Relaxed structures: P-31m Ta2N(0001) on P6/mmm ThIr5(0001)

1 cell of Ta2N(0001) on 1 of ThIr5(0001), with [2-1-10] along [11-20]; the film is strained by +0.0% and +0.0% in the plane and +0.1% along its normal. The learned potential PET-MAD placed the film on the substrate, for up to three pairs of terminations. DFT then relaxed up to 6 Å on each side of the interface, with the rest of the substrate held and the rest of the film rigid, and the same atoms of each slab alone.

The interface (15 Ir, 9 N, 18 Ta and 3 Th atoms), relaxed in r2SCAN+rVV10:
45
Lattice="5.281 0 0 -2.6405 4.5735 0 0 0 40.32" pbc="T T F"
Ir 2.704 1.905 7.116
Ir 0.062 2.666 7.116
Th -2.633 4.569 7.491
Ir -0.162 4.572 9.227
Ir -1.182 2.098 9.381
Ir 1.458 2.472 9.381
Ir 0.015 3.121 11.45
Ir 2.655 1.447 11.45
Th -2.618 4.563 11.733
Ir -1.241 2.207 13.627
Ir 1.39 2.357 13.639
Ir 2.577 0.004 13.746
Th 0.019 0.001 15.753
Ir 2.667 1.596 15.836
Ir 0.058 2.979 15.83
Ir 2.356 0.025 18.046
Ir -1.153 2.059 18.013
Ir 1.494 2.58 18.07
Ta 0.028 0.005 19.326
Ta 2.731 1.462 20.213
Ta 0.051 2.974 20.221
N -0.65 1.18 21.224
Ta 1.103 1.113 22.408
Ta 1.165 4.201 22.408
Ta -1.514 2.669 22.566
N 1.97 2.657 23.72
N -0.605 4.219 23.722
Ta 2.883 1.131 24.959
Ta 0.262 2.666 24.959
Ta -2.396 4.199 24.964
N -0.638 1.149 26.174
Ta 1.125 1.148 27.386
Ta -1.518 2.678 27.384
Ta 1.119 4.195 27.386
N 2.004 2.675 28.638
N -0.638 4.2 28.64
Ta 2.882 1.148 29.878
Ta 0.245 2.676 29.875
Ta -2.397 4.194 29.878
N -0.635 1.153 31.061
Ta 1.162 1.148 32.292
Ta -1.538 2.712 32.293
Ta 1.107 4.167 32.293
N 2.004 2.673 33.237
N -0.632 4.195 33.24

The strained slab of P-31m Ta2N(0001) alone (9 N and 18 Ta atoms), relaxed in r2SCAN+rVV10:
27
Lattice="5.281 0 0 -2.6405 4.5735 0 0 0 26.88" pbc="T T F"
Ta 2.782 1.135 6.889
Ta 0.264 2.717 6.852
Ta -2.365 4.107 6.889
N -0.642 1.148 7.999
Ta 1.109 1.158 9.24
Ta -1.508 2.669 9.24
Ta 1.13 4.216 9.243
N 2 2.679 10.477
N -0.636 4.202 10.477
Ta 2.886 1.157 11.721
Ta 0.245 2.684 11.735
Ta -2.398 4.208 11.721
N -0.64 1.151 12.934
Ta 1.122 1.15 14.146
Ta -1.52 2.68 14.144
Ta 1.117 4.197 14.146
N 2.001 2.677 15.398
N -0.64 4.202 15.4
Ta 2.88 1.15 16.638
Ta 0.243 2.678 16.636
Ta -2.399 4.197 16.639
N -0.637 1.155 17.822
Ta 1.159 1.15 19.052
Ta -1.54 2.714 19.053
Ta 1.105 4.169 19.053
N 2.001 2.676 19.997
N -0.635 4.198 20.001

The interface (15 Ir, 9 N, 18 Ta and 3 Th atoms), relaxed in r2SCAN+rVV10:
45
Lattice="5.281 0 0 -2.6405 4.5735 0 0 0 40.32" pbc="T T F"
Ir 2.689 0.002 7.085
Ir 1.291 2.237 7.085
Ir -1.341 2.328 7.085
Ir 2.642 1.521 9.175
Ir -0.001 3.05 9.175
Th -2.635 4.567 9.195
Ir 2.875 0.003 11.335
Ir 1.202 2.084 11.33
Ir -1.438 2.495 11.333
Th 0.011 0.008 13.275
Ir 2.654 1.529 13.533
Ir 0.005 3.049 13.534
Ir 1.277 2.187 15.664
Ir 3.914 2.362 15.67
Ir 0.115 4.559 15.662
Th -2.626 4.558 17.163
Ir 2.66 1.485 18.135
Ir 0.015 3.042 18.135
Ta 0.924 1.521 20.07
Ta -1.714 2.985 20.07
Ta 0.881 4.542 20.085
N -2.603 4.533 21.316
Ta -0.841 1.482 22.475
Ta 1.797 3.002 22.474
Ta -0.84 4.53 22.472
N 2.679 1.479 23.72
N 0.04 3.005 23.72
Ta 0.923 1.482 24.971
Ta -1.719 3.001 24.97
Ta 0.918 4.527 24.971
N -2.6 4.526 26.179
Ta -0.839 1.482 27.389
Ta 1.798 2.999 27.391
Ta -0.837 4.525 27.391
N 2.683 1.478 28.643
N 0.041 3.003 28.645
Ta 0.924 1.48 29.881
Ta -1.718 2.998 29.883
Ta 0.92 4.525 29.883
N -2.597 4.53 31.067
Ta -0.859 1.516 32.298
Ta 1.786 2.971 32.298
Ta -0.8 4.525 32.297
N 2.683 1.477 33.242
N 0.047 2.999 33.246
